Relaxed structures from a DFT study of interstitial N at the perfect 60° dislocation in Si (Fd-3m)

They can include metastable forms and reference structures, such as a clean host or a free molecule. Learned potentials proposed many of the starting structures, and made any amorphous part.

The defect in the dipole's cell (NSi576, charge -1), relaxed in r2SCAN:
577
Lattice="18.2425 -18.9558 -1.0481 21.6862 18.9558 0.6063 0 0 15.3992" pbc="T T T"
Si 23.813 -0.402 -0.182
Si 25.955 0.441 -0.189
Si 17.615 -2.761 -0.062
Si 19.829 -16.202 0.009
Si 22.111 -15.406 0.021
Si 20.038 -6.722 0.05
Si 22.245 -5.927 0.047
Si 15.469 -3.598 0.007
Si 22.071 -3.561 -0.037
Si 24.268 -2.745 -0.021
Si 15.525 -15.399 0.065
Si 15.653 -13.059 0.135
Si 22.269 -13.04 0.07
Si 24.54 -12.279 0.111
Si 17.854 -12.239 0.088
Si 17.89 -9.884 0.106
Si 24.577 -9.891 0.107
Si 20.098 -9.084 0.081
Si 13.495 -6.836 0.145
Si 26.801 -6.677 0.118
Si 15.634 -5.951 0.087
Si 28.804 -3.325 0.117
Si 11.298 -3.181 0.142
Si 13.535 -9.154 0.174
Si 26.823 -9.088 0.165
Si 29.021 -5.767 0.175
N 30.194 -2.442 0.219
Si 11.336 -9.887 0.342
Si 10.895 -0.932 0.33
Si 31.837 -2.505 0.353
Si 9.126 -6.144 0.481
Si 38.814 -0.423 0.512
Si 32.423 -0.223 0.458
Si 34.633 0.485 0.517
Si 6.912 -6.788 0.603
Si 9.144 -3.858 0.587
Si 35.006 2.795 0.731
Si 4.997 -2.747 0.754
Si 30.79 3.829 0.895
Si 33.021 6.763 0.88
Si 5.442 -0.411 0.967
Si 7.715 0.312 1.036
Si 1.16 0.411 0.973
Si 30.807 6.115 1.001
Si 29.073 0.855 1.148
Si 8.404 2.622 1.132
Si 28.596 9.862 1.14
Si 28.646 3.108 1.338
Si 10.844 3.296 1.342
Si 10.843 5.75 1.295
Si 26.442 6.806 1.335
Si 13.086 9.072 1.313
Si 26.399 9.126 1.307
Si 24.305 13.065 1.348
Si 17.676 5.915 1.433
Si 24.296 5.932 1.397
Si 13.095 6.644 1.359
Si 19.889 6.71 1.432
Si 19.836 9.074 1.401
Si 15.345 9.87 1.375
Si 22.049 9.876 1.377
Si 22.098 12.236 1.395
Si 15.394 12.265 1.374
Si 17.671 13.026 1.413
Si 24.467 15.417 1.417
Si 15.622 2.728 1.496
Si 22.308 2.747 1.543
Si 17.83 3.549 1.516
Si 24.459 3.58 1.477
Si 17.868 15.393 1.465
Si 20.145 16.188 1.476
Si 13.973 -0.455 1.675
Si 20.53 -0.412 1.728
Si 16.111 0.391 1.663
Si 22.707 0.405 1.735
Si 27.175 -0.313 1.754
Si 18.769 -15.398 1.949
Si 18.739 -3.568 1.881
Si 14.37 -2.807 1.927
Si 20.918 -2.761 1.871
Si 16.537 -16.232 1.972
Si 18.931 -13.039 2.003
Si 21.167 -12.241 1.998
Si 21.21 -9.875 2.007
Si 16.791 -9.097 2.037
Si 23.444 -9.089 2.023
Si 16.73 -6.745 2.013
Si 23.397 -6.711 1.987
Si 18.912 -5.929 1.968
Si 25.621 -5.894 2.022
Si 12.362 -3.91 2.046
Si 25.429 -3.514 1.972
Si 27.627 -2.649 2.02
Si 14.577 -12.26 2.069
Si 14.608 -9.925 2.097
Si 27.973 -9.912 2.107
Si 30.214 -6.596 2.114
Si 12.432 -6.192 2.122
Si 32.52 -5.857 2.238
Si 31.214 0.703 2.249
Si 10.234 -9.166 2.305
Si 32.748 -3.473 2.3
Si 10.227 -6.866 2.366
Si 35.061 -2.753 2.37
Si 35.547 -0.416 2.445
Si 8.126 -2.952 2.546
Si 37.804 0.385 2.464
Si 5.865 -5.966 2.551
Si 5.941 -3.639 2.647
Si 33.963 3.62 2.673
Si 10.848 -0.899 2.775
Si 31.758 2.932 2.76
Si 34.057 5.947 2.777
Si 2.202 -0.398 2.899
Si 4.488 0.405 2.937
Si 8.57 -0.67 2.957
Si 4.959 2.743 2.994
Si 29.716 6.821 2.976
Si 29.696 9.124 3.036
Si 7.304 3.467 3.06
Si 7.421 5.858 3.093
Si 27.553 6.032 3.241
Si 9.71 6.607 3.196
Si 11.963 9.924 3.217
Si 25.311 9.929 3.226
Si 12.15 2.628 3.322
Si 14.286 5.883 3.305
Si 16.521 6.696 3.345
Si 23.192 6.725 3.32
Si 16.481 9.076 3.309
Si 23.137 9.08 3.295
Si 18.722 9.862 3.326
Si 18.777 12.231 3.336
Si 25.346 12.256 3.259
Si 21.019 13.029 3.332
Si 25.556 2.792 3.421
Si 14.396 3.5 3.384
Si 21.175 3.558 3.449
Si 27.651 3.704 3.363
Si 21.007 5.917 3.364
Si 21.209 15.389 3.393
Si 23.448 16.219 3.373
Si 12.688 0.309 3.503
Si 18.991 2.75 3.463
Si 17.217 -0.421 3.632
Si 19.38 0.403 3.624
Si 23.917 -0.391 3.683
Si 26.089 0.484 3.677
Si 22.06 -3.557 3.831
Si 17.623 -2.766 3.798
Si 19.833 -16.196 3.863
Si 15.472 -15.431 3.902
Si 22.112 -15.394 3.873
Si 22.274 -13.028 3.921
Si 17.839 -12.253 3.936
Si 20.093 -9.088 3.931
Si 20.037 -6.723 3.899
Si 15.634 -5.956 3.943
Si 22.246 -5.925 3.899
Si 15.479 -3.601 3.853
Si 29.062 -3.309 3.941
Si 11.22 -3 3.854
Si 24.258 -2.744 3.861
Si 15.63 -13.077 3.974
Si 24.546 -12.265 3.959
Si 17.883 -9.893 3.956
Si 24.589 -9.873 3.955
Si 26.844 -9.07 4.013
Si 13.508 -6.874 4.05
Si 26.828 -6.646 3.964
Si 29.08 -5.755 4.02
Si 13.54 -9.184 4.055
Si 11.334 -9.906 4.199
Si 31.518 -2.638 4.16
Si 32.08 -0.304 4.199
Si 9.135 -6.099 4.318
Si 34.422 0.412 4.323
Si 6.922 -6.761 4.444
Si 9.137 -3.8 4.409
Si 38.832 -0.428 4.375
Si 5.023 -2.749 4.622
Si 34.93 2.737 4.563
Si 33.014 6.743 4.739
Si 1.154 0.419 4.822
Si 30.807 3.781 4.768
Si 5.545 -0.423 4.859
Si 30.801 6.079 4.864
Si 7.887 0.29 4.975
Si 8.437 2.627 4.993
Si 28.6 9.886 4.984
Si 10.849 5.754 5.149
Si 26.429 6.847 5.13
Si 26.396 9.159 5.127
Si 10.859 3.303 5.2
Si 24.297 5.939 5.241
Si 13.098 6.645 5.21
Si 13.086 9.071 5.161
Si 15.345 9.868 5.226
Si 22.05 9.876 5.228
Si 22.101 12.237 5.248
Si 15.386 12.261 5.216
Si 24.312 13.06 5.211
Si 15.61 2.729 5.343
Si 28.722 2.976 5.323
Si 24.449 3.585 5.332
Si 17.673 5.912 5.285
Si 19.887 6.708 5.285
Si 19.836 9.073 5.253
Si 17.668 13.022 5.263
Si 17.883 15.387 5.329
Si 24.484 15.415 5.283
Si 20.153 16.185 5.336
Si 22.3 2.754 5.388
Si 17.825 3.544 5.366
Si 13.84 -0.5 5.498
Si 16.005 0.38 5.498
Si 20.544 -0.412 5.559
Si 22.709 0.411 5.551
Si 18.737 -3.572 5.741
Si 20.913 -2.761 5.731
Si 27.246 -0.322 5.674
Si 16.511 -16.233 5.812
Si 18.754 -15.403 5.795
Si 21.165 -12.241 5.848
Si 23.409 -6.703 5.836
Si 18.918 -5.931 5.82
Si 12.286 -3.74 5.808
Si 25.531 -3.505 5.79
Si 14.369 -2.81 5.763
Si 27.79 -2.642 5.84
Si 18.925 -13.042 5.853
Si 14.591 -12.278 5.924
Si 21.213 -9.872 5.857
Si 16.794 -9.097 5.889
Si 23.452 -9.084 5.872
Si 16.737 -6.743 5.864
Si 12.382 -6.065 5.938
Si 25.644 -5.888 5.872
Si 14.624 -9.952 5.956
Si 27.973 -9.909 5.958
Si 30.222 -6.603 5.976
Si 10.236 -9.147 6.146
Si 32.515 -5.863 6.085
Si 32.632 -3.471 6.111
Si 10.218 -6.844 6.206
Si 34.992 -2.754 6.185
Si 35.472 -0.417 6.247
Si 31.379 0.649 6.218
Si 37.761 0.385 6.287
Si 5.884 -5.961 6.407
Si 8.192 -2.951 6.418
Si 29.098 0.874 6.404
Si 5.991 -3.631 6.51
Si 34.001 3.62 6.536
Si 31.814 2.932 6.634
Si 34.071 5.947 6.631
Si 2.186 -0.395 6.732
Si 4.451 0.417 6.748
Si 4.96 2.749 6.837
Si 29.707 6.844 6.816
Si 8.776 -0.727 6.914
Si 7.305 3.482 6.901
Si 7.421 5.869 6.938
Si 29.699 9.144 6.877
Si 9.71 6.612 7.045
Si 27.578 3.883 7.135
Si 27.503 6.166 7.06
Si 23.143 9.081 7.145
Si 11.962 9.916 7.067
Si 25.329 9.903 7.086
Si 25.366 12.241 7.114
Si 12.153 2.597 7.181
Si 14.393 3.489 7.238
Si 14.282 5.875 7.157
Si 21.015 5.915 7.215
Si 16.517 6.691 7.197
Si 23.201 6.728 7.171
Si 16.478 9.072 7.159
Si 18.718 9.859 7.177
Si 18.77 12.227 7.186
Si 21.013 13.024 7.182
Si 21.205 15.384 7.247
Si 23.438 16.222 7.219
Si 18.993 2.75 7.312
Si 25.562 2.79 7.256
Si 21.178 3.555 7.302
Si 17.213 -0.416 7.445
Si 12.752 0.283 7.427
Si 23.821 -0.401 7.517
Si 19.39 0.403 7.453
Si 25.964 0.439 7.507
Si 17.603 -2.761 7.639
Si 19.828 -16.201 7.709
Si 22.113 -15.401 7.721
Si 20.041 -6.723 7.75
Si 22.252 -5.925 7.748
Si 15.459 -3.598 7.707
Si 22.096 -3.559 7.664
Si 24.309 -2.74 7.682
Si 15.483 -15.434 7.765
Si 15.635 -13.083 7.835
Si 22.275 -13.033 7.77
Si 17.84 -12.251 7.788
Si 24.549 -12.268 7.811
Si 17.886 -9.892 7.806
Si 24.593 -9.872 7.807
Si 20.096 -9.086 7.781
Si 13.493 -6.836 7.844
Si 26.838 -6.642 7.819
Si 15.631 -5.951 7.786
Si 29.089 -3.298 7.837
Si 11.298 -3.18 7.841
Si 13.534 -9.153 7.874
Si 26.848 -9.069 7.866
Si 29.094 -5.752 7.883
Si 11.336 -9.884 8.042
Si 10.896 -0.932 8.031
Si 31.542 -2.635 8.052
Si 32.232 -0.325 8.146
Si 9.126 -6.143 8.181
Si 38.806 -0.425 8.211
Si 34.51 0.395 8.216
Si 6.913 -6.787 8.303
Si 9.144 -3.857 8.286
Si 34.95 2.732 8.429
Si 5.007 -2.748 8.453
Si 30.797 3.836 8.596
Si 33.022 6.766 8.58
Si 5.449 -0.412 8.666
Si 7.72 0.312 8.736
Si 1.156 0.411 8.672
Si 30.808 6.122 8.702
Si 8.407 2.622 8.832
Si 28.596 9.863 8.84
Si 29.051 0.906 8.853
Si 28.642 3.154 9.041
Si 10.845 3.296 9.042
Si 10.843 5.75 8.995
Si 26.441 6.808 9.039
Si 13.085 9.069 9.013
Si 26.399 9.127 9.009
Si 24.308 13.062 9.048
Si 17.676 5.914 9.133
Si 24.297 5.932 9.096
Si 13.095 6.642 9.059
Si 19.889 6.709 9.132
Si 19.837 9.072 9.1
Si 15.342 9.87 9.074
Si 22.05 9.874 9.076
Si 22.1 12.232 9.094
Si 15.385 12.266 9.071
Si 17.664 13.025 9.112
Si 24.48 15.413 9.116
Si 15.621 2.729 9.195
Si 22.308 2.748 9.242
Si 17.829 3.549 9.215
Si 24.461 3.58 9.176
Si 17.832 15.394 9.162
Si 20.126 16.188 9.174
Si 13.973 -0.455 9.375
Si 20.531 -0.411 9.424
Si 16.11 0.391 9.363
Si 22.709 0.405 9.432
Si 27.183 -0.295 9.46
Si 18.761 -15.399 9.644
Si 18.734 -3.57 9.572
Si 25.534 -3.494 9.642
Si 14.366 -2.806 9.628
Si 20.912 -2.762 9.555
Si 16.525 -16.237 9.669
Si 18.929 -13.039 9.701
Si 21.167 -12.238 9.696
Si 21.216 -9.87 9.705
Si 16.789 -9.1 9.736
Si 23.454 -9.079 9.722
Si 16.728 -6.747 9.71
Si 23.413 -6.699 9.684
Si 18.91 -5.93 9.664
Si 25.648 -5.88 9.722
Si 12.358 -3.91 9.747
Si 27.786 -2.609 9.709
Si 14.573 -12.265 9.767
Si 14.606 -9.928 9.795
Si 27.973 -9.915 9.811
Si 30.223 -6.61 9.839
Si 12.431 -6.192 9.822
Si 32.516 -5.872 9.949
Si 10.233 -9.165 10.005
Si 32.63 -3.484 10.002
Si 31.177 0.704 9.975
Si 10.226 -6.865 10.066
Si 34.993 -2.76 10.053
Si 35.509 -0.429 10.138
Si 8.129 -2.952 10.247
Si 37.78 0.381 10.153
Si 5.866 -5.967 10.251
Si 5.946 -3.64 10.348
Si 33.957 3.61 10.372
Si 10.849 -0.899 10.476
Si 31.752 2.932 10.465
Si 34.053 5.941 10.475
Si 2.208 -0.399 10.593
Si 4.492 0.405 10.633
Si 8.572 -0.67 10.657
Si 4.961 2.743 10.692
Si 29.714 6.823 10.677
Si 29.695 9.125 10.736
Si 7.305 3.467 10.758
Si 7.423 5.859 10.792
Si 27.552 6.033 10.945
Si 9.71 6.605 10.897
Si 11.962 9.911 10.921
Si 25.311 9.928 10.928
Si 12.151 2.628 11.022
Si 14.286 5.882 11.005
Si 16.521 6.695 11.044
Si 23.192 6.724 11.02
Si 16.481 9.075 11.008
Si 23.138 9.078 10.995
Si 18.722 9.861 11.024
Si 18.774 12.229 11.033
Si 25.347 12.255 10.959
Si 21.019 13.027 11.028
Si 25.559 2.792 11.119
Si 14.396 3.499 11.084
Si 21.175 3.557 11.148
Si 27.654 3.705 11.081
Si 21.007 5.916 11.063
Si 21.216 15.387 11.077
Si 23.455 16.217 11.063
Si 12.689 0.309 11.204
Si 18.991 2.749 11.161
Si 17.217 -0.422 11.329
Si 19.38 0.402 11.322
Si 23.915 -0.39 11.379
Si 26.088 0.484 11.39
Si 22.063 -3.559 11.495
Si 17.623 -2.766 11.492
Si 24.262 -2.746 11.509
Si 19.833 -16.196 11.555
Si 15.47 -15.432 11.602
Si 22.112 -15.394 11.568
Si 22.274 -13.028 11.618
Si 17.838 -12.254 11.634
Si 20.093 -9.088 11.627
Si 20.036 -6.724 11.593
Si 15.633 -5.957 11.641
Si 22.245 -5.926 11.591
Si 15.479 -3.602 11.55
Si 11.22 -3 11.557
Si 15.629 -13.079 11.672
Si 24.546 -12.265 11.657
Si 17.882 -9.893 11.653
Si 24.59 -9.873 11.655
Si 26.845 -9.071 11.716
Si 13.507 -6.875 11.749
Si 26.83 -6.646 11.671
Si 29.082 -5.755 11.737
Si 29.06 -3.308 11.709
Si 13.538 -9.185 11.753
Si 11.333 -9.909 11.896
Si 31.516 -2.64 11.932
Si 32.073 -0.304 11.923
Si 9.135 -6.098 12.019
Si 34.418 0.409 12.031
Si 6.922 -6.761 12.145
Si 9.137 -3.799 12.112
Si 38.834 -0.429 12.056
Si 5.023 -2.749 12.319
Si 34.928 2.736 12.264
Si 33.01 6.739 12.436
Si 1.155 0.418 12.51
Si 30.799 3.775 12.474
Si 5.545 -0.424 12.557
Si 30.797 6.074 12.563
Si 7.886 0.29 12.674
Si 8.438 2.627 12.692
Si 28.599 9.886 12.685
Si 26.43 6.845 12.836
Si 26.396 9.157 12.83
Si 10.859 3.303 12.9
Si 10.849 5.753 12.85
Si 24.297 5.938 12.941
Si 13.099 6.643 12.91
Si 13.087 9.069 12.867
Si 15.346 9.866 12.924
Si 22.05 9.875 12.927
Si 22.101 12.236 12.946
Si 15.389 12.258 12.929
Si 24.312 13.06 12.909
Si 15.611 2.728 13.043
Si 28.725 2.938 13.03
Si 24.449 3.584 13.031
Si 17.673 5.911 12.984
Si 19.887 6.707 12.985
Si 19.836 9.072 12.952
Si 17.67 13.02 12.961
Si 17.887 15.385 12.993
Si 24.483 15.415 12.978
Si 20.157 16.184 13.008
Si 22.3 2.753 13.086
Si 17.826 3.543 13.066
Si 13.841 -0.501 13.198
Si 16.007 0.379 13.198
Si 22.707 0.409 13.25
Si 20.543 -0.413 13.256
Si 18.743 -3.572 13.43
Si 20.921 -2.762 13.412
Si 27.227 -0.34 13.381
Si 16.524 -16.228 13.507
Si 18.762 -15.402 13.49
Si 18.927 -13.042 13.55
Si 21.164 -12.244 13.546
Si 23.391 -6.716 13.531
Si 18.92 -5.93 13.516
Si 12.29 -3.741 13.509
Si 25.431 -3.526 13.453
Si 14.373 -2.81 13.464
Si 27.632 -2.678 13.518
Si 14.593 -12.276 13.623
Si 21.207 -9.878 13.554
Si 16.796 -9.096 13.586
Si 23.442 -9.094 13.571
Si 16.738 -6.742 13.561
Si 12.383 -6.066 13.638
Si 25.616 -5.903 13.568
Si 14.625 -9.951 13.654
Si 27.974 -9.907 13.662
Si 30.219 -6.593 13.697
Si 10.236 -9.149 13.845
Si 32.527 -5.853 13.795
Si 32.758 -3.47 13.814
Si 10.218 -6.846 13.905
Si 35.072 -2.751 13.868
Si 35.512 -0.407 13.94
Si 37.787 0.388 13.976
Si 31.399 0.639 13.95
Si 5.883 -5.961 14.107
Si 8.188 -2.951 14.12
Si 29.111 0.824 14.109
Si 5.986 -3.63 14.211
Si 34.002 3.625 14.237
Si 31.814 2.93 14.335
Si 34.071 5.949 14.329
Si 2.182 -0.394 14.426
Si 4.448 0.417 14.444
Si 4.958 2.748 14.534
Si 29.707 6.841 14.516
Si 8.773 -0.727 14.615
Si 7.304 3.482 14.599
Si 7.42 5.869 14.637
Si 29.699 9.141 14.577
Si 9.71 6.614 14.745
Si 27.585 3.863 14.837
Si 27.507 6.149 14.76
Si 23.143 9.081 14.845
Si 11.965 9.926 14.769
Si 25.328 9.905 14.786
Si 25.364 12.243 14.814
Si 12.153 2.597 14.881
Si 14.393 3.489 14.938
Si 14.282 5.875 14.858
Si 21.015 5.915 14.914
Si 16.518 6.691 14.896
Si 23.2 6.728 14.87
Si 16.479 9.072 14.859
Si 18.719 9.859 14.875
Si 18.773 12.228 14.885
Si 21.014 13.026 14.879
Si 21.2 15.386 14.934
Si 23.433 16.223 14.911
Si 18.994 2.749 15.012
Si 25.559 2.789 14.957
Si 21.179 3.555 15.001
Si 17.215 -0.417 15.146
Si 12.752 0.282 15.126
Si 19.392 0.401 15.153
